Relaxed surfaces of STeBa2 (R-3m)

Miller indices refer to the conventional cell with roughly a = 4.7 Å, c = 23.4 Å. A slab's termination, or an adsorbate's site, needn't be the most stable one. Unless it was free, the lattice is the bulk crystal's, which may come from another functional.

A (10-14) slab (10 Ba, 5 S and 5 Te atoms), relaxed in r2SCAN+rVV10:
20
Lattice="4.7239 0 0 0 9.4957 0 0 0 29.4" pbc="T T F"
Te 2.362 2.385 7.874
Ba 0 4.942 7.981
S 2.362 7.162 8.146
Ba 0 9.36 8.146
S 0 0.015 11.323
Ba 2.362 7.272 11.273
Ba 2.362 2.229 11.392
Te 0 4.74 11.361
Ba 0 0.137 14.588
S 2.362 2.35 14.7
Te 2.362 7.098 14.7
Ba 0 4.563 14.812
Ba 2.362 2.471 18.008
Te 0 9.455 18.039
S 0 4.685 18.077
Ba 2.362 6.924 18.127
Ba 0 4.836 21.254
S 2.362 7.034 21.254
Ba 0 9.254 21.419
Te 2.362 2.315 21.526
